Relaxed structures: amorphous Zr54Cu28Al18

A learned potential made each cell by melting and quenching, and DFT then relaxed it at 0 K.

A cell of the glass, with its volume free (18 Al, 28 Cu and 54 Zr atoms), relaxed in r2SCAN:
100
Lattice="12.3215 0 0 0 12.3215 0 0 0 12.3215" pbc="T T T"
Zr 1.504 1.655 0.136
Zr 4.451 7.988 0.092
Zr 11.025 2.767 0.197
Zr 2.383 5.217 0.349
Cu 5.855 12.239 0.732
Cu 9.405 10.537 0.782
Cu 1.145 11.424 0.779
Al 6.804 4.226 0.967
Zr 9.46 5.369 0.977
Cu 0.404 7.092 0.992
Al 9.146 8.131 1.204
Al 11.503 9.423 1.223
Zr 6.693 9.645 1.466
Al 6.742 6.782 1.617
Cu 3.83 9.837 2.04
Al 8.108 12.205 2.023
Zr 11.177 0.032 2.073
Al 2.515 7.604 2.208
Al 2.983 2.922 2.32
Zr 0.289 4.307 2.352
Zr 4.412 5.222 2.366
Zr 3.325 0.13 2.476
Zr 8.897 2.61 2.478
Zr 5.896 2.034 2.688
Cu 0.988 1.411 2.827
Zr 1.104 10.1 3.109
Cu 5.77 11.443 3.1
Zr 11.518 7.254 3.242
Cu 10.169 4.758 3.432
Cu 7.98 7.624 3.621
Zr 9.418 9.867 3.592
Cu 11.314 2.448 3.674
Zr 5.039 7.805 3.683
Zr 7.19 4.864 3.835
Cu 9.657 0.562 4.231
Zr 2.066 5.916 4.432
Al 7.301 0.176 4.593
Cu 2.17 8.445 4.729
Al 11.494 11.255 4.851
Zr 1.932 2.998 4.989
Cu 6.961 9.82 5.042
Zr 4.177 10.49 4.983
Cu 9.346 3.241 5.173
Zr 4.416 1.195 5.3
Zr 1.731 12.177 5.269
Zr 4.725 4.713 5.392
Cu 6.79 2.54 5.525
Zr 11.968 4.952 5.558
Zr 9.419 6.052 5.624
Zr 11.688 8.597 6.048
Zr 11.493 1.571 6.089
Zr 6.665 7.305 6.144
Cu 8.712 1.33 6.522
Al 3.818 7.356 6.458
Zr 9.226 11.049 6.469
Cu 8.925 8.528 6.639
Al 2.068 9.684 6.78
Al 7.203 4.518 7.092
Cu 1.5 7.273 7.13
Cu 5.147 9.326 7.098
Zr 6.421 12.068 7.173
Al 1.892 1.7 7.547
Zr 2.493 4.809 7.485
Cu 0.201 3.393 7.71
Zr 9.859 3.513 7.947
Zr 12.121 11.496 7.867
Zr 4.847 2.684 7.978
Zr 3.5 11.746 8.016
Cu 7.469 2.096 8.447
Zr 11.751 6.156 8.423
Zr 8.682 6.641 8.627
Al 10.194 9.336 8.738
Zr 5.375 6.222 8.834
Zr 7.16 9.572 8.87
Zr 0.657 9.033 9.147
Zr 9.112 0.026 9.17
Zr 3.826 9.075 9.39
Zr 12.13 1.305 9.792
Zr 5.771 0.347 9.951
Al 2.97 1.489 9.971
Cu 3.752 4.135 10.011
Zr 1.035 3.768 10.203
Zr 7.148 4.1 10.181
Zr 2.181 6.626 10.182
Cu 1.608 11.457 10.219
Cu 9.501 2.432 10.345
Al 10.038 4.907 10.486
Cu 8.91 9.326 10.935
Zr 11.398 10.868 11.044
Zr 11.06 7.631 11.17
Cu 5.849 9.903 11.157
Zr 7.353 7.13 11.258
Al 7.751 11.348 11.508
Al 5.023 5.413 11.668
Zr 3.705 11.569 11.79
Cu 9.841 0.476 12.026
Cu 12.047 5.247 11.967
Zr 7.539 1.823 12.107
Zr 1.715 9.075 12.054
Zr 4.514 2.543 12.197

A cell of the glass, with its volume free (18 Al, 28 Cu and 54 Zr atoms), relaxed in r2SCAN:
100
Lattice="12.3067 0 0 0 12.3067 0 0 0 12.3067" pbc="T T T"
Cu 1.504 4.954 -0.001
Zr 9.762 2.951 0.153
Zr 8.042 9.478 0.442
Zr 9.831 6.527 0.47
Al 7.41 4.729 0.661
Zr 4.452 5.976 0.737
Cu 0.836 11.687 0.768
Zr 3.544 0.389 1.1
Zr 5.058 9.401 1.131
Cu 8.873 0.57 1.24
Zr 11.607 9.335 1.316
Cu 2.266 9.868 1.483
Zr 5.247 2.868 1.602
Zr 11.785 4.656 1.627
Zr 1.61 7.116 1.683
Zr 6.359 12.082 1.896
Al 6.944 7.121 1.968
Zr 0.864 1.808 2.13
Cu 7.88 2.642 2.148
Cu 9.346 10.623 2.344
Al 11.137 12.126 2.345
Zr 2.595 4.134 2.631
Cu 10.341 2.289 2.726
Cu 9.104 8.119 2.777
Cu 1.091 11.525 3.219
Zr 8.935 4.959 3.267
Zr 4.083 7.8 3.338
Zr 5.374 5.043 3.535
Zr 11.284 7.052 3.562
Zr 7.119 9.673 3.559
Zr 3.745 10.822 3.623
Al 1.144 9.053 3.778
Cu 6.459 1.915 3.906
Zr 8.668 0.309 4.034
Zr 3.915 1.495 4.228
Zr 11.772 3.929 4.378
Al 11.47 1.005 4.563
Zr 1.823 6.238 4.744
Zr 10.81 10.331 4.725
Cu 6.116 11.822 4.745
Cu 1.58 2.591 5.026
Zr 7.117 6.938 5.232
Cu 9.529 2.67 5.332
Cu 9.427 8.059 5.495
Cu 5.291 9.368 5.492
Zr 6.995 3.79 5.585
Al 4.394 6.808 5.937
Zr 1.418 12.278 5.85
Zr 3.573 4.083 5.976
Cu 7.219 1.097 6.209
Zr 12.001 7.575 6.316
Zr 2.476 9.24 6.404
Zr 7.918 10.292 6.54
Cu 11.963 2.302 6.618
Zr 9.629 5.187 6.552
Zr 4.413 11.763 6.765
Zr 9.956 0.394 6.913
Al 0.483 4.675 6.964
Al 5.135 2.2 7.377
Al 12.026 10.614 7.452
Al 8.442 2.765 7.744
Cu 10.132 9.057 7.819
Zr 2.379 6.536 7.888
Zr 2.166 2.23 7.994
Zr 5.298 8.414 7.982
Zr 6.057 5.356 8.066
Al 8.284 7.345 8.103
Cu 0.492 8.613 8.629
Zr 6.971 0.127 8.659
Zr 2.188 11.492 8.684
Zr 11.098 3.308 8.932
Zr 11.215 6.379 8.87
Cu 3.961 3.803 9.104
Zr 12.108 0.697 9.205
Cu 6.531 2.799 9.274
Cu 4.758 10.683 9.272
Al 9.886 11.131 9.258
Al 2.776 8.836 9.534
Zr 7.423 9.66 9.661
Al 1.332 4.568 9.767
Al 9.192 1.503 9.926
Zr 8.673 4.633 10.014
Zr 4.393 0.973 10.101
Zr 3.863 6.324 10.277
Zr 10.017 8.619 10.702
Zr 0.365 10.237 10.709
Cu 5.07 8.822 10.85
Al 5.738 4.334 10.964
Zr 7.066 6.975 10.96
Zr 0.672 7.15 11.094
Cu 1.784 0.671 11.183
Cu 11.409 4.873 11.182
Cu 8.192 11.806 11.215
Al 3.23 10.743 11.397
Cu 5.779 11.309 11.513
Al 0.221 2.621 11.594
Zr 6.892 1.742 11.723
Zr 3.142 3.164 11.703
Zr 10.753 12.09 11.887
Cu 2.911 8.327 12

A cell of the glass, with its volume free (18 Al, 28 Cu and 54 Zr atoms), relaxed in r2SCAN:
100
Lattice="12.3211 0 0 0 12.3211 0 0 0 12.3211" pbc="T T T"
Zr 7.292 5.694 0.078
Zr 4.777 7.379 0.088
Zr 2.946 9.501 0.148
Cu 10.45 11.968 0.319
Cu 0.701 10.832 0.36
Al 7.731 2.666 0.577
Cu 2.781 0 0.747
Al 7.608 8.598 0.805
Zr 5.012 4.18 0.943
Al 9.893 4.685 0.949
Cu 2.833 2.581 1.014
Zr 7.762 11.734 1.134
Zr 10.605 9.425 1.24
Zr 2.145 6.224 1.253
Zr 0.367 3.683 1.475
Al 11.634 6.649 1.482
Cu 0.883 8.783 1.719
Zr 0.367 0.66 1.817
Al 4.889 11.575 1.803
Cu 5.441 9.324 2.01
Zr 9.831 2.052 2.396
Cu 3.343 8.106 2.595
Zr 5.981 6.564 2.864
Zr 9.2 7.002 2.941
Al 2.883 4.075 3.036
Zr 7.757 4.28 3.149
Zr 6.746 1.303 3.164
Zr 2.442 10.568 3.156
Zr 3.405 1.248 3.305
Zr 9.792 11.799 3.402
Zr 10.79 4.733 3.625
Zr 7.756 9.558 3.65
Cu 5.105 3.515 3.772
Cu 1.069 2.601 3.963
Cu 10.713 9.329 4.033
Zr 0.666 7.863 4.175
Cu 11.403 1.587 4.348
Cu 1.023 5.102 4.285
Zr 5.208 11.358 4.611
Zr 4.928 8.627 4.744
Zr 3.385 6.253 4.758
Zr 0.248 11.333 5.015
Cu 7.773 12.009 5.313
Zr 8.641 2.305 5.373
Al 7.286 7.354 5.613
Cu 9.664 7.847 5.622
Cu 11.46 6.304 5.711
Al 2.845 0.026 5.855
Zr 2.92 3.346 5.885
Zr 5.842 4.842 5.91
Al 9.496 10.327 5.972
Zr 8.962 5.144 6.096
Zr 5.443 1.445 6.288
Zr 11.772 3.669 6.277
Zr 2.366 9.454 6.309
Cu 0.967 1.515 6.399
Al 6.855 9.874 6.509
Zr 10.586 0.591 6.611
Al 1.263 6.405 6.954
Zr 11.873 8.936 7.054
Cu 7.106 3.11 7.529
Cu 3.564 5.654 7.555
Zr 5.236 7.743 7.81
Zr 4.461 10.922 7.843
Zr 7.786 12.296 8.007
Al 4.662 3.489 8.18
Zr 0.706 11.812 8.168
Al 2.952 1.383 8.294
Zr 8.939 8.325 8.262
Zr 10.83 5.737 8.417
Al 10.241 10.766 8.416
Zr 9.54 2.823 8.471
Zr 1.642 4.046 8.683
Zr 7.572 5.708 8.685
Cu 12.057 2.06 8.955
Cu 2.013 9.369 8.968
Cu 6.741 9.934 8.99
Cu 0.111 7.458 9.329
Al 5.356 0.754 9.433
Cu 10.193 0.395 9.664
Cu 4.292 8.994 9.976
Zr 2.461 6.95 10.114
Zr 6.788 3.169 10.223
Zr 4.997 5.515 10.153
Cu 3.941 2.72 10.375
Zr 11.933 9.771 10.398
Zr 2.784 11.647 10.42
Al 6.931 7.953 10.454
Al 9.307 4.603 10.684
Cu 12.243 0.041 10.915
Al 7.948 0.687 10.886
Zr 8.899 10.269 10.962
Zr 1.436 2.132 11.172
Zr 12.196 5.002 11.185
Zr 9.946 7.356 11.233
Zr 5.784 10.706 11.387
Cu 2.691 4.543 11.542
Zr 10.615 2.212 11.709
Cu 0.433 7.738 11.876
Zr 5.219 1.3 12.28

A cell of the glass, with its volume free (18 Al, 28 Cu and 54 Zr atoms), relaxed in r2SCAN:
100
Lattice="12.3102 0 0 0 12.3102 0 0 0 12.3102" pbc="T T T"
Cu 7.952 9.535 0.138
Zr 2.305 7.974 0.163
Zr 7.078 0.084 0.34
Cu 10.339 8.997 0.462
Zr 5.295 9.421 0.496
Zr 2.562 10.902 0.459
Cu 6.606 7.058 0.744
Cu 5.862 4.794 0.882
Zr 3.713 1.049 0.979
Zr 8.599 4.72 1.075
Zr 9.713 1.584 1.515
Al 3.719 3.807 1.521
Cu 10.822 6.373 1.57
Al 0.034 11.851 1.696
Zr 1.314 5.369 1.75
Zr 6.424 2.572 1.935
Zr 1.098 2.225 2.344
Zr 4.177 6.56 2.26
Zr 0.103 9.095 2.28
Cu 7.108 10.282 2.348
Zr 8.638 7.901 2.436
Zr 9.732 10.906 2.356
Cu 4.891 11.372 2.377
Al 10.984 3.891 2.783
Al 3.342 9.331 2.782
Cu 2.333 11.781 3.009
Cu 1.745 7.494 3.33
Cu 4.549 1.299 3.535
Cu 9.284 5.536 3.522
Cu 8.526 3.178 3.628
Zr 6.581 5.384 3.559
Zr 7.161 0.262 3.759
Zr 5.933 8.594 4.08
Cu 10.417 1.744 4.294
Zr 11.642 6.379 4.285
Zr 3.719 3.863 4.369
Zr 12.262 11.951 4.506
Cu 6.323 2.874 4.615
Cu 1.769 9.972 4.637
Al 10.612 9.131 4.673
Cu 8.195 9.889 4.68
Al 2.484 1.239 4.79
Cu 1.801 5.648 4.819
Zr 0.496 3.197 4.992
Zr 4.188 11.045 5.103
Al 9.545 11.886 5.224
Zr 3.41 7.729 5.409
Zr 8.326 7.161 5.458
Zr 10.055 4.224 5.885
Cu 7.349 4.518 6.104
Al 5.636 6.295 6.215
Zr 5.057 1.384 6.31
Zr 0.707 8.347 6.288
Zr 8.21 1.851 6.398
Cu 3.272 5.123 6.684
Zr 7.047 11.469 6.693
Zr 11.285 1.386 7.003
Al 2.511 2.818 7.148
Zr 1.775 12.2 7.142
Zr 10.594 7.181 7.199
Zr 11.165 10.55 7.177
Zr 5.615 8.947 7.261
Zr 0.676 5.26 7.388
Cu 2.86 9.622 7.419
Al 8.555 9.218 7.481
Zr 5.353 3.951 7.986
Al 4.535 11.574 8.233
Al 8.15 3.695 8.445
Zr 7.768 6.518 8.392
Cu 10.594 4.163 8.473
Cu 9.2 11.828 8.55
Zr 3.88 6.78 8.65
Cu 3.975 1.697 8.791
Cu 0.962 10.399 8.896
Zr 6.73 1.183 9.204
Zr 1.007 7.88 9.302
Zr 0.472 2.808 9.351
Al 11.744 12.212 9.445
Cu 2.998 4.081 9.476
Zr 10.483 8.992 9.741
Cu 11.206 6.068 9.799
Zr 7.066 10.323 9.831
Zr 9.787 1.903 10.038
Zr 3.567 9.53 10.07
Zr 2.27 0.411 10.237
Cu 9.287 4.579 10.477
Al 5.969 7.767 10.47
Zr 6.717 4.94 10.672
Al 1.24 5.476 10.73
Al 4.855 11.926 10.985
Zr 4.938 2.651 11.263
Zr 8.844 7.151 11.412
Zr 0.223 10.208 11.517
Zr 9.668 11.433 11.486
Zr 3.945 5.816 11.602
Cu 7.883 2.578 11.755
Zr 12.219 1.25 11.883
Al 2.016 3.209 11.867
Al 11.862 7.266 11.886
Zr 11.347 4.069 12.132

A cell of the glass, with its volume free (18 Al, 28 Cu and 54 Zr atoms), relaxed in r2SCAN:
100
Lattice="12.3289 0 0 0 12.3289 0 0 0 12.3289" pbc="T T T"
Zr 2.545 2.464 0.022
Al 7.587 5.615 0.063
Zr 6.674 8.435 0.168
Al 11.273 2.326 0.486
Cu 1.049 7.123 0.495
Zr 11.551 10.289 0.549
Cu 3.513 7.791 0.657
Al 9.623 7.878 0.825
Zr 8.538 10.697 0.942
Zr 8.429 2.99 0.979
Al 5.761 11.244 1.169
Cu 3.803 4.601 1.3
Zr 2.908 11.591 1.326
Zr 0.77 4.457 1.351
Zr 5.092 1.873 1.718
Cu 6.287 4.413 1.734
Al 5.352 6.662 2.092
Cu 7.538 0.664 2.202
Zr 1.279 9.16 2.178
Zr 10.177 0.339 2.436
Zr 0.759 1.217 2.577
Zr 11.653 6.591 2.589
Zr 8.455 6.052 2.869
Zr 4.258 9.29 3
Al 2.744 3.259 3.113
Zr 10.361 3.515 3.116
Zr 7.107 8.858 3.123
Zr 2.556 6.35 3.245
Zr 10.411 9.135 3.329
Cu 3.38 0.801 3.521
Cu 12.242 11.12 3.481
Cu 4.881 4.553 3.675
Cu 8.337 11.174 3.794
Zr 5.864 12.073 4.023
Zr 7.446 3.226 4.055
Al 2.244 11.083 4.146
Zr 0.404 4.087 4.451
Al 4.778 2.35 4.725
Al 11.398 1.38 4.931
Zr 5.381 6.898 4.871
Zr 0.936 8.401 5.013
Cu 10.325 11.268 5.138
Zr 10.748 6.388 5.474
Zr 1.84 1.619 5.629
Al 3.044 4.421 5.661
Cu 3.44 9.071 5.741
Zr 8.525 9.105 5.691
Al 5.759 9.746 5.708
Zr 8.699 0.916 5.825
Al 10.163 3.509 6.028
Cu 1.07 5.9 6.241
Zr 8.253 5.879 6.234
Zr 0.281 11.451 6.304
Cu 11.081 9.214 6.443
Zr 3.812 11.824 6.361
Cu 6.292 1.751 6.564
Zr 5.703 4.48 6.721
Cu 3.949 2.3 7.037
Cu 6.612 11.747 7.019
Al 0.568 3.613 7.381
Zr 3.265 6.881 7.409
Cu 8.172 3.327 7.452
Zr 6.22 7.47 7.553
Al 1.999 9.676 7.724
Al 0.023 7.547 7.786
Cu 7.298 9.796 7.986
Zr 11.096 1.411 8.087
Zr 9.587 11.105 8.061
Zr 9.493 7.829 8.304
Zr 1.889 0.244 8.641
Al 5.065 0.689 8.627
Zr 10.491 4.911 8.647
Cu 1.125 5.535 8.836
Zr 4.586 10.149 8.755
Cu 5.938 2.992 8.879
Zr 7.95 1.147 8.976
Zr 3.04 3.107 9.252
Cu 4.686 5.236 9.28
Cu 1.852 7.884 9.438
Zr 12.026 10.281 9.357
Zr 7.314 5.482 9.458
Cu 7.235 8.351 9.888
Zr 4.517 7.686 10.258
Zr 0.251 3.445 10.362
Cu 10.164 2.64 10.526
Zr 6.968 10.922 10.494
Cu 7.948 3.282 10.659
Zr 11.83 7.34 10.699
Al 9.514 9.485 10.792
Cu 9.048 7.003 10.899
Zr 9.859 0.083 11.146
Zr 4.223 0.281 11.215
Zr 2.516 5.488 11.208
Zr 1.949 9.687 11.27
Zr 5.35 3.385 11.444
Zr 0.716 0.319 11.522
Cu 4.491 9.962 11.829
Al 7.073 0.952 11.961
Cu 5.166 5.971 12.075
Zr 10.42 5.062 12.167

A cell of the glass, with its volume free (18 Al, 28 Cu and 54 Zr atoms), relaxed in r2SCAN:
100
Lattice="12.3173 0 0 0 12.3173 0 0 0 12.3173" pbc="T T T"
Al 5.852 6.554 0.212
Zr 11.224 1.321 0.469
Zr 3.836 4.13 0.457
Cu 4.738 11.572 0.529
Zr 9.815 8.909 0.741
Zr 2.353 1.07 0.824
Zr 7.07 3.971 0.995
Cu 6.128 1.305 1.074
Zr 2.593 10.137 1.196
Zr 10.178 4.2 1.333
Zr 2.938 7.058 1.257
Al 0.344 8.342 1.274
Cu 0.608 5.62 1.546
Zr 7.423 11.3 1.622
Cu 10.069 11.697 1.744
Al 8.694 1.693 1.992
Zr 8.104 6.731 2.069
Cu 10.852 6.818 2.223
Zr 5.476 8.957 2.326
Al 0.179 2.862 2.458
Al 4.919 2.733 2.621
Zr 0.531 0.09 2.937
Zr 5.353 5.637 3.133
Zr 2.455 4.46 3.157
Cu 8.498 9.329 3.232
Zr 4.539 12.128 3.157
Cu 2.662 1.84 3.337
Zr 11.193 9.821 3.298
Al 11.279 4.886 3.926
Zr 0.789 7.126 3.867
Cu 3.573 7.608 3.923
Zr 8.195 4.338 4.017
Zr 1.801 9.96 4.004
Cu 9.191 11.781 4.011
Zr 6.98 1.456 4.201
Zr 10.332 1.942 4.276
Al 6.874 10.779 4.525
Cu 10.088 7.406 4.555
Zr 6.935 7.781 4.965
Zr 0.795 2.63 5.18
Al 2.573 0.211 5.259
Zr 4.5 2.763 5.397
Zr 4.356 9.824 5.379
Zr 3.317 5.576 5.684
Zr 11.945 11.939 5.706
Cu 6.215 5.302 5.817
Cu 12.108 8.921 5.752
Cu 10.269 4.021 6.002
Zr 9.375 9.869 6.055
Cu 8.718 6.057 6.157
Al 2.184 8.044 6.242
Al 8.582 0.331 6.384
Zr 0.258 5.55 6.573
Zr 5.585 0.174 6.716
Cu 1.771 10.466 6.66
Zr 7.49 3.038 6.848
Cu 4.757 7.437 6.915
Al 10.598 7.588 7.141
Zr 6.562 9.632 7.3
Zr 2.295 3.296 7.474
Zr 11.404 2.131 7.739
Al 4.895 4.759 7.814
Cu 10.351 11.78 7.887
Cu 0.691 8.582 8.038
Zr 2.723 0.297 8.094
Cu 7.285 5.518 8.15
Cu 4.647 2.343 8.339
Zr 9.933 5.139 8.439
Cu 8.405 7.869 8.416
Zr 3.548 9.49 8.49
Cu 8.987 1.486 8.648
Zr 2.633 6.324 8.699
Zr 0.32 11.031 8.942
Zr 8.084 11.225 9.147
Al 6.592 1.374 9.224
Al 12.125 6.791 9.195
Al 0.405 4.292 9.321
Zr 5.864 7.313 9.439
Cu 5.182 11.49 9.413
Cu 8.093 3.505 9.519
Zr 10.39 9.02 9.883
Al 3.04 3.759 10.101
Al 10.587 0.334 10.184
Zr 1.064 1.436 10.262
Zr 5.849 4.227 10.422
Zr 10.439 3.431 10.759
Al 2.691 11.365 10.798
Zr 1.406 8.651 10.869
Cu 3.905 6.369 11.016
Zr 4.51 1.42 11.118
Zr 8.378 6.017 11.054
Cu 1.602 5.934 11.292
Cu 6.625 11.739 11.384
Zr 8.214 1.51 11.516
Zr 7.443 8.976 11.524
Zr 4.544 9.167 11.588
Cu 9.242 11.207 11.683
Zr 11.268 6.354 11.755
Zr 0.813 3.593 12.126
Zr 12.14 10.905 12.17
